Relaxed structures from a DFT study of these cases:
- a Ga vacancy with added 2 H near the interface of amorphous SiO2 on amorphous InGaZnO4 (model 2)
- a Ga vacancy near the interface of amorphous SiO2 on amorphous InGaZnO4 (model 2)

They can include metastable forms and reference structures, such as a clean host or a free molecule. Learned potentials proposed many of the starting structures, and made any amorphous part.

A periodic cell (Ga19H2In20O150Si35Zn20, charge +1), relaxed in r2SCAN:
246
Lattice="11 0 0 0 11 0 0 0 26.7144" pbc="T T T"
In 8.374 5.831 0.097
O 3.457 9.106 0.064
In 10.97 9.054 0.058
Zn 9.015 1.192 0.242
O 6.977 1.487 0.188
Zn 10.713 3.553 0.628
O 7.219 3.994 0.567
O 6.631 6.932 0.714
O 6.763 9.505 0.902
Zn 5.869 0.196 0.958
O 9.724 10.57 0.998
Ga 2.517 10.542 1.092
Zn 2.653 7.598 1.208
O 9.702 7.83 1.282
Zn 2.353 2.569 1.745
O 3.923 6.278 1.699
O 4.208 0.049 1.78
O 9.537 2.437 1.805
O 1.442 9.182 1.813
O 1.017 4.093 2.033
O 9.061 5.362 2.1
O 1.611 0.867 2.162
In 8.46 9.261 2.255
Zn 10.685 6.6 2.358
Zn 10.549 0.749 2.453
In 7.886 3.465 2.593
In 5.699 6.678 2.588
O 3.515 3.349 3.007
O 1.456 6.854 2.975
In 2.813 5.269 3.191
O 6.596 2.04 3.389
O 7.444 7.668 3.45
Ga 4.551 10.286 3.453
Ga 1.629 8.616 3.641
O 8.93 10.832 3.554
O 6.74 5.095 3.657
O 3.533 8.774 3.72
In 0.054 3.627 3.81
Ga 8.473 6.016 3.839
O 6.349 10.216 3.769
Zn 4.811 2.423 4.05
Zn 1.911 0.855 4.264
O 0.153 1.657 4.264
Ga 7.358 0.692 4.426
O 9.139 4.092 4.415
O 4.427 6.268 4.426
O 10.037 6.782 4.437
O 3.849 0.648 4.486
O 0.914 10.035 4.631
O 1.532 4.657 5.129
Zn 6.866 8.704 5.111
Zn 10.093 0.118 5.161
Ga 5.728 5.172 5.342
Ga 3.716 7.726 5.462
O 1.798 7.81 5.563
O 8.625 1.346 5.669
O 4.575 3.662 5.663
O 5.021 9.021 5.99
In 0.259 6.364 6.087
O 6.655 6.752 6.142
O 8.267 9.598 6.128
O 6.156 1.018 6.224
Ga 2.766 3.639 6.197
O 2.359 1.823 6.292
In 9.002 3.243 6.412
O 7.045 4.248 6.426
In 4.299 0.092 6.499
Ga 1.094 9.501 6.475
O 3.967 6.668 7.04
O 10.987 10.985 6.958
O 9.567 5.311 7.107
Zn 6.068 2.749 7.245
Zn 7.812 0.397 7.28
Ga 7.754 5.817 7.327
O 2.685 9.931 7.287
Ga 0.912 1.492 7.432
O 10.861 8.332 7.442
O 10.828 2.975 7.473
Zn 5.558 7.746 7.499
Ga 9.049 8.863 7.576
O 2.79 4.108 7.979
O 7.974 2.267 8.182
O 1.069 6.118 8.177
Ga 2.975 5.957 8.393
O 8.246 7.41 8.374
O 4.533 0.573 8.574
Zn 10.946 4.561 8.558
O 8.357 10.141 8.804
O 5.339 3.143 9.042
O 1.721 1.458 9.108
Zn 3.361 2.559 9.068
O 7.229 5.246 9.074
O 5.433 8.695 9.089
Ga 0.649 7.803 9.214
In 3.584 9.717 9.163
O 2.561 7.77 9.564
Ga 8.677 2.727 9.798
O 4.202 5.828 9.825
Ga 8.722 6.195 9.834
Ga 5.671 4.73 9.94
O 0.469 9.554 10.015
Zn 9.843 10.592 9.989
O 9.553 4.404 10.137
In 5.611 1.33 10.23
O 10.003 1.514 10.213
O 10.366 7.029 10.295
In 7.065 8.969 10.294
Ga 0.741 1.958 10.542
O 3.846 2.141 11.028
O 1.043 3.731 11.028
O 7.462 2.164 11.127
Ga 3.671 7.113 11.12
O 3.449 10.456 11.093
O 7.884 7.16 11.192
H 3.396 1.319 11.295
O 6.175 10.629 11.329
H 1.939 3.865 11.484
O 8.796 9.771 11.552
O 6.028 4.769 11.733
In 1.543 9.959 11.736
Zn 10.619 4.788 11.878
O 5.268 7.862 11.912
O 1.022 1 12.08
O 3.177 4.356 12.294
O 2.784 5.819 12.265
In 9.653 7.967 12.266
O 2.653 8.197 12.351
In 7.75 0.405 12.474
Zn 6.924 3.395 12.683
In 6.681 6.446 12.796
In 4.425 9.639 12.787
O 10.701 6.32 12.959
Zn 1.406 7.019 13.297
O 0.295 9.117 13.369
O 6.41 1.789 13.583
O 10.3 3.531 13.641
O 8.025 4.779 13.617
O 9.305 0.74 13.809
In 0.543 1.914 13.815
O 8.159 7.629 13.842
O 2.549 10.422 13.859
In 3.461 4.949 14.234
O 5.744 10.414 14.185
O 5.252 6.167 14.414
Si 1.242 9.808 14.53
O 2.205 2.944 14.636
Si 9.136 4.154 14.627
Si 5.776 0.905 14.8
O 0.317 0.064 15.125
O 2.196 6.365 15.128
Si 9.635 10.973 15.187
O 4.309 1.426 15.267
O 8.935 9.551 15.344
Si 8.159 8.13 15.376
O 8.317 3.022 15.459
Si 5.306 7.163 15.726
O 4.021 8.148 15.687
Si 3.215 2.45 15.798
O 9.842 5.035 15.81
O 6.594 8.102 15.815
O 1.445 8.794 15.76
O 6.726 1.056 16.119
O 4.027 3.908 16.106
Si 2.525 7.642 16.1
O 9.312 0.838 16.493
Si 8.067 1.862 16.544
O 8.897 7.284 16.521
O 5.168 6.142 16.981
O 2.421 1.971 17.079
Si 9.382 5.874 17.127
Si 4.728 4.662 17.427
O 2.501 7.401 17.678
O 5.966 3.79 17.904
O 8.201 5.106 17.929
O 8.091 2.439 18.046
O 10.538 6.174 18.211
O 0.477 0.719 18.303
Si 1.753 1.717 18.521
Si 7.451 3.824 18.568
O 3.638 4.703 18.59
O 1.262 3.107 19.177
Si 2.557 7.824 19.245
O 9.816 9.681 19.306
O 2.874 0.99 19.44
O 3.014 9.35 19.488
Si 10.754 10.997 19.568
Si 10.837 6.502 19.781
O 1.11 7.489 19.856
O 3.62 6.901 20.011
Si 3.778 5.308 20.106
O 7.427 3.85 20.174
Si 2.584 10.664 20.343
O 9.845 1.082 20.367
O 0.107 5.073 20.517
O 9.669 7.357 20.522
O 0.99 10.574 20.542
Si 1.205 3.876 20.609
O 5.24 5.098 20.679
Si 9.262 8.921 20.676
O 2.634 4.567 20.953
O 7.672 8.992 21.02
Si 6.491 4.393 21.393
O 0.951 2.743 21.732
Si 9.35 0.548 21.824
O 3.276 10.834 21.771
O 7.729 0.496 21.901
O 9.826 9.946 21.862
Si 7.181 9.982 22.239
O 5.887 3.176 22.266
O 7.269 5.469 22.279
O 5.589 9.861 22.28
Si 4.357 10.657 22.949
O 9.995 1.488 22.961
Si 0.426 2.233 23.169
O 9.569 4.995 23.398
O 8.762 7.408 23.372
O 4.925 1.062 23.508
Si 8.209 5.882 23.532
Si 5.324 2.614 23.657
O 7.784 9.729 23.729
O 1.352 1.212 24.038
O 3.956 3.353 24.19
O 0.446 3.492 24.163
O 3.718 9.842 24.182
O 0.904 6.01 24.282
Si 8.822 8.666 24.394
Si 10.74 4.895 24.484
O 6.471 2.863 24.785
O 3.204 7.319 24.805
O 10.261 9.174 24.842
O 7.516 5.646 24.942
Si 3.935 8.689 25.296
Si 2.024 6.37 25.395
O 5.538 8.439 25.415
Si 1.173 1.289 25.663
Si 3.448 3.524 25.718
O 8.11 8.185 25.798
O 2.718 4.95 25.913
O 10.198 4.909 26.037
O 10.762 1.881 26.192
O 2.369 2.36 26.255
O 1.47 10.827 26.277
Si 6.359 2.946 26.404
Si 6.674 8.287 26.531
O 1.278 7.156 26.598
O 4.744 3.196 26.684

A periodic cell (Ga19H2In20O150Si35Zn20, charge +2, net moment 1 μB), relaxed in r2SCAN:
246
Lattice="11 0 0 0 11 0 0 0 26.7144" pbc="T T T"
In 8.319 5.772 0.056
In 0.007 9.055 0.107
O 3.463 9.134 0.075
O 6.966 1.466 0.206
Zn 9 1.235 0.262
Zn 10.703 3.572 0.623
O 7.21 3.958 0.569
O 6.625 6.91 0.736
Zn 5.852 0.162 0.942
O 6.772 9.486 0.926
Ga 2.534 10.554 1.118
O 9.719 10.626 1.088
Zn 2.67 7.611 1.217
O 9.74 7.911 1.367
Zn 2.327 2.585 1.716
O 3.923 6.274 1.706
O 4.219 0.054 1.827
O 9.546 2.449 1.839
O 1.465 9.201 1.846
O 1.002 4.108 2.025
O 9.048 5.386 2.088
O 1.611 0.88 2.203
In 8.427 9.245 2.311
Zn 10.685 6.597 2.37
Zn 10.569 0.758 2.512
In 7.881 3.47 2.606
In 5.694 6.665 2.608
O 3.465 3.332 3.021
O 1.461 6.866 2.974
In 2.804 5.275 3.191
O 6.596 2.062 3.446
O 7.437 7.664 3.477
Ga 4.593 10.282 3.493
O 9.032 10.845 3.558
O 6.748 5.089 3.666
Ga 1.645 8.614 3.668
O 3.558 8.778 3.744
In 0.049 3.627 3.799
O 6.416 10.238 3.791
Ga 8.478 6.012 3.851
Zn 4.785 2.429 4.041
Zn 1.94 0.869 4.338
O 0.147 1.639 4.255
O 9.141 4.083 4.423
O 4.431 6.256 4.436
Ga 7.301 0.741 4.533
O 10.042 6.764 4.455
O 3.892 0.631 4.55
O 0.922 10.042 4.666
O 1.514 4.667 5.101
Zn 10.088 0.039 5.234
Zn 6.908 8.678 5.152
Ga 5.733 5.146 5.351
Ga 3.74 7.719 5.476
O 4.569 3.658 5.632
O 1.815 7.807 5.566
O 8.662 1.329 5.687
O 5.074 9.011 5.985
Ga 2.763 3.672 6.146
In 0.259 6.36 6.119
O 6.661 6.722 6.147
O 8.393 9.58 6.065
O 6.215 0.978 6.299
O 2.338 1.852 6.278
In 9.04 3.266 6.432
O 7.043 4.211 6.445
Ga 1.136 9.493 6.504
In 4.362 0.029 6.556
O 0.032 0.008 6.983
O 9.549 5.32 7.147
O 3.983 6.697 7.062
Zn 6.154 2.719 7.347
O 2.728 9.897 7.315
Zn 7.894 0.424 7.356
Ga 7.727 5.787 7.364
Ga 0.923 1.535 7.463
O 10.856 3.018 7.496
Zn 5.584 7.726 7.534
O 10.893 8.341 7.453
Ga 9.081 8.836 7.573
O 2.827 4.137 7.917
O 8.055 2.29 8.196
O 1.071 6.115 8.177
Ga 2.981 5.976 8.407
O 8.203 7.426 8.366
O 4.448 0.606 8.629
Zn 10.949 4.581 8.649
Zn 3.432 2.512 8.818
O 8.453 10.155 8.778
O 5.498 8.809 9.039
O 1.769 1.549 9.13
O 5.336 3.051 9.089
O 7.162 5.257 9.108
Ga 0.676 7.826 9.24
In 3.579 9.652 9.228
O 2.568 7.726 9.578
O 4.193 5.796 9.837
Ga 8.686 6.215 9.847
Ga 8.669 2.72 9.863
Ga 5.62 4.65 10.006
O 0.588 9.627 9.99
Zn 9.934 10.632 9.988
O 9.49 4.431 10.179
O 10.075 1.572 10.292
O 10.329 7.104 10.257
In 7.119 9.002 10.278
In 5.378 1.218 10.453
Ga 0.818 2.09 10.571
O 1.013 3.933 10.873
O 7.437 2.145 11.143
O 3.582 10.542 11.125
O 4.084 2.731 11.185
H 1.863 4.297 11.232
Ga 3.615 6.947 11.248
O 7.877 7.201 11.195
O 6.229 10.584 11.39
O 8.848 9.816 11.504
In 1.624 10.085 11.74
O 5.958 4.752 11.802
Zn 10.52 4.785 11.928
O 5.212 7.779 11.95
O 1.247 1.214 12.122
O 2.762 5.533 12.244
In 9.691 8.013 12.269
O 2.614 8.194 12.324
In 7.82 0.427 12.467
H 2.979 2.15 12.644
O 3.778 2.715 12.606
Zn 6.896 3.367 12.711
In 6.701 6.441 12.799
O 10.712 6.353 12.937
In 4.402 9.531 12.867
Zn 1.5 6.824 13.219
O 0.223 9.289 13.237
O 6.441 1.72 13.587
O 10.292 3.551 13.628
O 8.028 4.769 13.581
O 9.4 0.749 13.824
O 8.187 7.626 13.82
In 0.435 1.868 13.884
O 2.52 10.402 13.85
In 3.517 4.794 13.977
O 5.698 10.368 14.231
O 5.278 6.058 14.375
Si 1.197 9.754 14.474
O 2.167 2.903 14.599
Si 9.117 4.16 14.622
Si 5.756 0.867 14.811
O 2.254 6.193 15.055
Si 9.644 10.948 15.223
O 0.324 10.983 15.204
O 4.287 1.407 15.257
O 8.855 9.573 15.315
O 8.315 3.001 15.427
Si 8.129 8.121 15.355
O 3.984 8.077 15.541
O 1.371 8.6 15.567
Si 5.272 7.091 15.655
O 6.556 8.041 15.746
Si 3.192 2.443 15.775
O 9.8 5.052 15.799
O 4.016 3.889 16.024
Si 2.503 7.513 15.975
O 6.711 1.049 16.125
O 9.301 0.84 16.499
Si 8.05 1.862 16.539
O 8.882 7.313 16.516
O 5.116 6.13 16.946
O 2.388 1.988 17.06
Si 9.343 5.893 17.12
Si 4.695 4.635 17.358
O 2.474 7.392 17.571
O 5.947 3.776 17.84
O 8.147 5.133 17.903
O 8.089 2.463 18.027
O 10.497 6.165 18.209
O 0.462 0.718 18.3
Si 1.742 1.714 18.511
Si 7.416 3.838 18.536
O 3.626 4.65 18.545
Si 2.548 7.811 19.138
O 1.249 3.093 19.185
O 9.801 9.685 19.324
O 2.869 0.977 19.416
O 2.994 9.34 19.396
Si 10.751 10.995 19.571
Si 10.836 6.499 19.768
O 1.116 7.476 19.785
O 3.624 6.893 19.892
Si 3.774 5.304 20.042
O 7.393 3.856 20.144
Si 2.585 10.632 20.294
O 9.856 1.079 20.389
O 0.106 5.075 20.514
O 9.695 7.36 20.546
O 0.994 10.554 20.526
Si 1.209 3.883 20.604
O 5.227 5.121 20.652
Si 9.277 8.919 20.699
O 2.636 4.585 20.92
O 7.691 8.975 21.063
Si 6.479 4.424 21.366
O 3.287 10.764 21.725
Si 9.366 0.545 21.845
O 0.97 2.769 21.754
O 7.746 0.486 21.945
O 9.842 9.943 21.891
O 7.286 5.502 22.234
O 5.882 3.229 22.277
O 5.606 9.848 22.312
Si 7.197 9.972 22.272
Si 4.352 10.648 22.923
O 10.009 1.494 22.978
Si 0.436 2.244 23.178
O 4.883 1.082 23.447
O 9.563 4.975 23.398
O 8.811 7.396 23.42
Si 8.209 5.877 23.509
Si 5.303 2.622 23.639
O 7.782 9.706 23.772
O 1.353 1.217 24.061
O 3.941 3.358 24.202
O 0.452 3.495 24.193
O 3.725 9.858 24.188
O 0.889 6.024 24.307
Si 8.825 8.656 24.434
Si 10.733 4.896 24.485
O 6.444 2.821 24.789
O 3.196 7.336 24.831
O 7.474 5.622 24.901
O 10.238 9.22 24.925
Si 3.937 8.708 25.301
Si 2.018 6.38 25.41
O 5.538 8.443 25.443
Si 1.157 1.295 25.678
Si 3.437 3.531 25.725
O 8.117 8.135 25.835
O 2.71 4.959 25.93
O 10.173 4.916 26.037
O 10.743 1.882 26.216
O 2.35 2.371 26.281
O 1.451 10.842 26.324
Si 6.335 2.917 26.402
O 1.278 7.167 26.623
Si 6.675 8.264 26.552
O 4.727 3.187 26.698

A periodic cell (Ga19H2In20O150Si35Zn20, net moment 1 μB), relaxed in r2SCAN:
246
Lattice="11 0 0 0 11 0 0 0 26.7144" pbc="T T T"
In 8.366 5.829 0.11
In 10.973 9.049 0.078
O 3.451 9.115 0.058
O 6.971 1.475 0.18
Zn 9.011 1.183 0.254
Zn 10.699 3.55 0.636
O 7.222 3.98 0.556
O 6.625 6.935 0.721
O 6.769 9.509 0.914
Zn 5.878 0.204 1.008
O 9.725 10.563 1.007
Ga 2.519 10.544 1.105
Zn 2.652 7.6 1.222
O 9.7 7.82 1.292
O 3.929 6.283 1.702
O 4.208 0.04 1.805
O 9.524 2.425 1.809
Zn 2.333 2.572 1.754
O 1.442 9.184 1.822
O 1.001 4.089 2.03
O 9.049 5.353 2.109
O 1.607 0.865 2.17
In 8.465 9.256 2.277
Zn 10.676 6.593 2.384
Zn 10.548 0.748 2.473
In 7.878 3.46 2.603
In 5.697 6.684 2.61
O 3.531 3.352 2.973
O 1.461 6.855 2.962
In 2.821 5.271 3.2
O 6.596 2.019 3.391
O 7.45 7.662 3.464
Ga 4.557 10.281 3.484
O 8.947 10.834 3.568
O 6.735 5.086 3.666
Ga 1.629 8.608 3.66
O 3.533 8.772 3.726
In 0.049 3.639 3.823
O 6.362 10.216 3.775
Ga 8.469 6.002 3.865
Zn 4.806 2.419 4.044
Zn 1.921 0.846 4.275
O 0.173 1.666 4.283
Ga 7.372 0.686 4.444
O 9.126 4.086 4.429
O 4.427 6.27 4.438
O 10.042 6.763 4.447
O 3.854 0.644 4.518
O 0.917 10.039 4.646
O 1.534 4.665 5.104
Zn 6.879 8.693 5.131
Zn 10.108 0.127 5.186
Ga 5.726 5.153 5.357
Ga 3.718 7.727 5.479
O 4.563 3.665 5.614
O 1.795 7.807 5.561
O 8.632 1.353 5.684
O 5.038 9.02 5.982
In 0.249 6.361 6.125
O 8.29 9.583 6.131
Ga 2.769 3.663 6.158
O 6.654 6.725 6.155
O 6.172 0.987 6.291
O 2.398 1.836 6.351
In 9.026 3.256 6.443
In 4.314 0.065 6.539
O 7.026 4.215 6.463
Ga 1.105 9.503 6.495
O 0.018 0.007 6.983
O 3.971 6.706 7.067
O 9.536 5.317 7.159
Zn 7.854 0.39 7.306
Zn 6.155 2.694 7.344
O 2.704 9.893 7.309
Ga 7.709 5.785 7.381
Ga 0.923 1.52 7.463
O 10.863 3.014 7.492
Zn 5.575 7.753 7.521
O 10.87 8.336 7.455
Ga 9.056 8.839 7.587
O 2.83 4.141 7.929
O 8.051 2.271 8.207
O 1.066 6.119 8.189
Ga 2.98 5.974 8.412
O 8.197 7.419 8.395
O 4.432 0.597 8.637
Zn 10.945 4.575 8.642
Zn 3.424 2.487 8.794
O 8.44 10.16 8.804
O 1.755 1.536 9.144
O 5.332 3.043 9.089
O 7.157 5.247 9.134
O 5.483 8.793 9.06
Ga 0.666 7.824 9.241
In 3.564 9.655 9.217
O 2.563 7.725 9.595
O 4.194 5.8 9.841
Ga 8.663 2.716 9.865
Ga 8.684 6.209 9.859
Ga 5.606 4.638 10.014
O 0.581 9.619 10.001
Zn 9.935 10.636 9.981
O 9.49 4.427 10.19
O 10.065 1.572 10.335
O 10.334 7.091 10.28
In 7.127 9.008 10.272
In 5.381 1.206 10.44
Ga 0.813 2.091 10.58
O 1.016 3.935 10.88
O 3.576 10.545 11.126
O 7.43 2.149 11.157
O 4.087 2.722 11.177
H 1.87 4.299 11.227
Ga 3.606 6.966 11.236
O 7.879 7.199 11.213
O 6.224 10.576 11.423
O 8.857 9.815 11.521
In 1.62 10.088 11.749
O 5.923 4.749 11.826
Zn 10.527 4.798 11.921
O 5.202 7.774 11.969
O 1.269 1.223 12.134
O 2.752 5.547 12.23
In 9.697 8.012 12.271
O 2.612 8.206 12.341
In 7.842 0.436 12.463
H 2.954 2.132 12.608
O 3.766 2.684 12.596
Zn 6.878 3.362 12.711
In 6.694 6.444 12.8
In 4.423 9.556 12.846
O 10.709 6.352 12.964
Zn 1.502 6.828 13.215
O 0.223 9.289 13.262
O 6.455 1.717 13.616
O 10.278 3.562 13.63
O 7.996 4.765 13.614
O 8.188 7.62 13.842
O 9.407 0.751 13.854
In 0.447 1.884 13.892
In 3.54 4.79 13.937
O 2.522 10.408 13.877
O 5.681 10.362 14.274
O 5.289 6.066 14.401
Si 1.202 9.751 14.493
O 2.195 2.953 14.605
Si 9.109 4.16 14.626
Si 5.76 0.864 14.829
O 2.276 6.185 15.06
Si 9.654 10.943 15.244
O 4.295 1.418 15.275
O 8.851 9.574 15.345
O 0.324 10.952 15.255
Si 8.131 8.123 15.368
O 8.326 3.003 15.459
O 3.995 8.076 15.589
O 1.382 8.588 15.584
Si 5.284 7.094 15.677
Si 3.211 2.471 15.774
O 9.799 5.053 15.806
O 6.565 8.047 15.782
Si 2.512 7.5 15.98
O 4.049 3.895 16.055
O 6.705 1.055 16.156
O 9.295 0.826 16.528
O 8.884 7.316 16.539
Si 8.054 1.856 16.556
O 5.148 6.135 16.979
O 2.395 2.009 17.055
Si 9.353 5.893 17.123
Si 4.715 4.641 17.377
O 2.471 7.369 17.584
O 5.959 3.784 17.884
O 8.172 5.131 17.933
O 8.096 2.459 18.05
O 10.519 6.165 18.205
O 0.479 0.727 18.29
Si 1.756 1.726 18.499
Si 7.434 3.837 18.558
O 3.638 4.658 18.561
Si 2.555 7.808 19.14
O 1.262 3.1 19.184
O 9.818 9.689 19.3
O 2.881 0.981 19.405
O 3.002 9.34 19.39
Si 10.764 0 19.553
Si 10.846 6.501 19.763
O 1.125 7.48 19.8
O 3.631 6.899 19.911
Si 3.783 5.309 20.054
O 7.411 3.859 20.167
Si 2.596 10.637 20.283
O 9.867 1.087 20.365
O 0.112 5.078 20.512
O 9.697 7.366 20.526
O 1.005 10.559 20.513
Si 1.216 3.885 20.605
O 5.235 5.123 20.667
Si 9.282 8.926 20.674
O 2.64 4.591 20.929
O 7.694 8.99 21.027
Si 6.478 4.408 21.384
O 0.972 2.763 21.742
O 3.302 10.773 21.712
Si 9.368 0.553 21.819
O 7.747 0.497 21.896
O 9.848 9.953 21.859
Si 7.204 9.983 22.245
O 5.867 3.194 22.257
O 7.265 5.471 22.28
O 5.614 9.851 22.287
Si 4.359 10.641 22.92
O 10.006 1.499 22.954
Si 0.436 2.244 23.173
O 9.569 4.999 23.401
O 8.754 7.409 23.379
O 4.898 1.066 23.456
Si 8.204 5.881 23.537
Si 5.308 2.612 23.642
O 7.81 9.74 23.733
O 1.355 1.217 24.041
O 3.944 3.348 24.187
O 0.446 3.499 24.169
O 3.721 9.837 24.161
O 0.903 6.015 24.288
Si 8.828 8.662 24.406
Si 10.738 4.901 24.492
O 6.459 2.839 24.771
O 3.208 7.324 24.802
O 7.513 5.641 24.946
O 10.271 9.155 24.854
Si 3.935 8.697 25.294
Si 2.029 6.375 25.397
O 5.539 8.453 25.421
Si 1.17 1.291 25.668
Si 3.445 3.524 25.718
O 8.105 8.187 25.804
O 2.724 4.955 25.908
O 10.192 4.912 26.04
O 10.755 1.879 26.189
O 2.363 2.366 26.254
O 1.472 10.832 26.284
Si 6.358 2.934 26.394
Si 6.671 8.293 26.544
O 1.286 7.161 26.599
O 4.745 3.193 26.674

A periodic cell (Ga19H2In20O150Si35Zn20, net moment 1 μB), relaxed in r2SCAN:
246
Lattice="11 0 0 0 11 0 0 0 26.7144" pbc="T T T"
In 8.383 5.826 0.104
O 3.462 9.106 0.061
In 10.984 9.052 0.07
O 6.99 1.477 0.188
Zn 9.029 1.187 0.252
Zn 10.722 3.55 0.642
O 7.234 3.985 0.565
O 6.635 6.932 0.709
O 6.784 9.508 0.908
Zn 5.894 0.204 1.01
O 9.74 10.566 1.009
Ga 2.53 10.537 1.105
Zn 2.659 7.594 1.221
O 9.714 7.829 1.289
O 3.932 6.275 1.706
O 4.221 0.03 1.799
O 9.541 2.428 1.807
Zn 2.362 2.562 1.769
O 1.455 9.177 1.826
O 1.024 4.077 2.047
O 9.072 5.355 2.098
O 1.622 0.86 2.17
In 8.476 9.262 2.273
Zn 10.688 6.599 2.378
Zn 10.556 0.746 2.474
In 7.892 3.454 2.603
In 5.707 6.681 2.591
O 3.555 3.352 2.99
O 1.47 6.847 2.969
In 2.824 5.261 3.208
O 6.597 2.019 3.376
O 7.459 7.663 3.44
Ga 4.559 10.274 3.479
O 6.741 5.088 3.637
O 8.941 10.842 3.568
Ga 1.637 8.599 3.663
O 3.542 8.762 3.735
In 0.054 3.626 3.831
Ga 8.48 6.001 3.845
O 6.362 10.214 3.771
Zn 4.816 2.406 4.067
Zn 1.915 0.837 4.286
O 0.165 1.651 4.271
O 9.132 4.078 4.415
O 4.43 6.264 4.434
O 10.05 6.767 4.433
O 3.852 0.635 4.503
Ga 7.362 0.697 4.453
O 0.92 10.026 4.645
O 1.545 4.639 5.116
Zn 6.876 8.703 5.109
Zn 10.093 0.133 5.197
Ga 5.732 5.155 5.326
Ga 3.724 7.723 5.485
O 1.8 7.792 5.571
O 8.627 1.363 5.694
O 4.564 3.66 5.66
O 5.033 9.02 6.006
In 0.237 6.338 6.127
O 6.676 6.76 6.076
O 8.271 9.623 6.112
O 6.142 1.042 6.21
Ga 2.764 3.624 6.2
O 2.393 1.803 6.311
O 7.034 4.239 6.399
In 4.295 0.1 6.539
In 9.029 3.255 6.468
Ga 1.103 9.496 6.492
O 0.016 10.998 6.977
O 9.557 5.3 7.066
O 3.984 6.678 7.063
Zn 7.775 0.433 7.307
Zn 6.051 2.769 7.271
Ga 7.778 5.834 7.262
O 2.693 9.909 7.312
O 10.858 8.354 7.447
Ga 0.957 1.493 7.473
O 10.876 2.984 7.487
Zn 5.621 7.717 7.487
Ga 9.049 8.886 7.562
O 2.725 4.169 7.952
O 7.943 2.301 8.195
O 1.034 6.139 8.166
O 8.269 7.42 8.331
Ga 2.939 6.014 8.4
O 4.726 0.318 8.604
Zn 0.17 4.437 8.769
O 8.344 10.158 8.793
O 5.228 3.098 9.047
O 7.121 5.341 8.957
O 1.756 1.481 9.155
Ga 0.615 7.787 9.225
O 5.446 8.505 9.152
In 3.633 9.581 9.165
Zn 3.181 2.88 9.314
O 2.543 7.709 9.584
Ga 8.656 6.183 9.815
Ga 8.571 2.747 9.86
Ga 5.665 4.722 9.874
O 4.089 5.69 9.872
O 0.461 9.543 10.037
Zn 9.848 10.602 9.968
O 9.357 4.431 10.168
In 5.499 1.272 10.262
O 9.914 1.516 10.271
O 10.338 7.005 10.292
In 7.073 8.997 10.287
Ga 0.654 2.059 10.512
O 0.929 3.863 10.568
O 7.317 2.127 11.112
O 3.812 2.242 11.145
O 3.45 10.35 11.092
Ga 3.645 6.992 11.168
O 7.875 7.207 11.173
O 6.151 10.58 11.407
H 3.211 1.563 11.492
O 8.813 9.797 11.537
O 6.186 4.805 11.595
Zn 10.712 4.822 11.741
In 1.521 10.042 11.742
O 5.207 7.784 11.934
O 1.08 1.121 12.047
In 9.648 7.968 12.251
In 7.823 0.469 12.42
O 2.726 5.776 12.36
O 2.606 8.121 12.356
H 4.175 3.141 12.622
In 6.712 6.429 12.787
In 4.498 9.608 12.78
Zn 6.569 3.402 12.88
O 10.66 6.291 12.936
Zn 1.368 6.938 13.312
O 4.609 3.511 13.42
O 0.292 9.111 13.359
O 6.509 1.606 13.644
O 10.216 3.549 13.564
O 7.876 4.767 13.708
O 9.404 0.738 13.792
In 0.468 1.944 13.816
O 8.153 7.663 13.843
O 2.542 10.374 13.778
In 3.574 5.075 14.157
O 5.626 10.309 14.332
O 5.33 6.317 14.438
Si 1.25 9.794 14.519
O 2.135 2.915 14.6
Si 9.072 4.133 14.595
Si 5.756 0.82 14.868
O 0.359 0.051 15.143
O 2.239 6.402 15.132
Si 9.682 10.976 15.19
O 4.313 1.42 15.327
O 8.974 9.56 15.338
O 8.306 2.967 15.44
Si 8.194 8.141 15.384
Si 3.204 2.495 15.736
O 9.819 4.981 15.79
Si 5.359 7.23 15.786
O 4.058 8.198 15.778
O 1.479 8.81 15.763
O 6.666 8.139 15.933
O 3.957 3.959 16.12
Si 2.559 7.662 16.117
O 6.723 0.991 16.184
O 9.329 0.834 16.492
Si 8.058 1.832 16.546
O 8.985 7.277 16.484
O 2.413 2.013 17.045
O 5.176 6.157 16.999
Si 9.393 5.847 17.096
Si 4.702 4.673 17.41
O 2.484 7.397 17.693
O 5.947 3.791 17.876
O 8.184 5.121 17.904
O 8.09 2.449 18.036
O 10.541 6.127 18.203
O 0.491 0.732 18.294
Si 1.774 1.736 18.482
Si 7.432 3.834 18.534
O 3.652 4.723 18.616
O 1.276 3.107 19.181
Si 2.547 7.826 19.252
O 9.841 9.689 19.301
O 2.889 0.996 19.408
O 3.002 9.354 19.488
Si 10.771 0.015 19.558
Si 10.834 6.484 19.766
O 1.097 7.484 19.858
O 3.61 6.918 20.039
O 7.405 3.867 20.145
Si 3.782 5.325 20.123
Si 2.595 10.684 20.326
O 9.849 1.085 20.364
O 0.109 5.067 20.524
O 9.662 7.352 20.497
O 1.002 10.607 20.547
Si 1.216 3.875 20.609
O 5.234 5.128 20.726
Si 9.278 8.921 20.66
O 2.636 4.574 20.968
O 7.688 8.996 21.009
Si 6.497 4.398 21.387
O 0.965 2.742 21.736
Si 9.366 0.543 21.82
O 3.3 10.85 21.752
O 7.746 0.494 21.906
O 9.84 9.94 21.855
Si 7.198 9.978 22.235
O 5.905 3.174 22.263
O 7.298 5.454 22.278
O 5.606 9.857 22.278
Si 4.37 10.656 22.938
O 10.012 1.479 22.96
Si 0.443 2.226 23.171
O 9.593 4.988 23.404
O 8.783 7.399 23.375
O 4.941 1.058 23.504
Si 8.231 5.872 23.534
Si 5.341 2.61 23.654
O 7.801 9.718 23.723
O 1.365 1.203 24.043
O 3.973 3.348 24.191
O 0.463 3.483 24.169
O 3.726 9.835 24.167
O 0.925 6.001 24.287
Si 8.838 8.659 24.396
Si 10.761 4.886 24.493
O 6.488 2.854 24.783
O 3.224 7.316 24.806
O 10.275 9.168 24.849
O 7.535 5.639 24.942
Si 3.947 8.693 25.295
Si 2.046 6.366 25.399
O 5.551 8.456 25.419
Si 1.186 1.286 25.669
Si 3.464 3.516 25.72
O 8.12 8.182 25.798
O 2.741 4.946 25.914
O 10.214 4.904 26.042
O 10.774 1.878 26.196
O 2.382 2.356 26.254
O 1.482 10.825 26.286
Si 6.375 2.936 26.403
Si 6.687 8.293 26.537
O 1.296 7.154 26.596
O 4.761 3.185 26.681
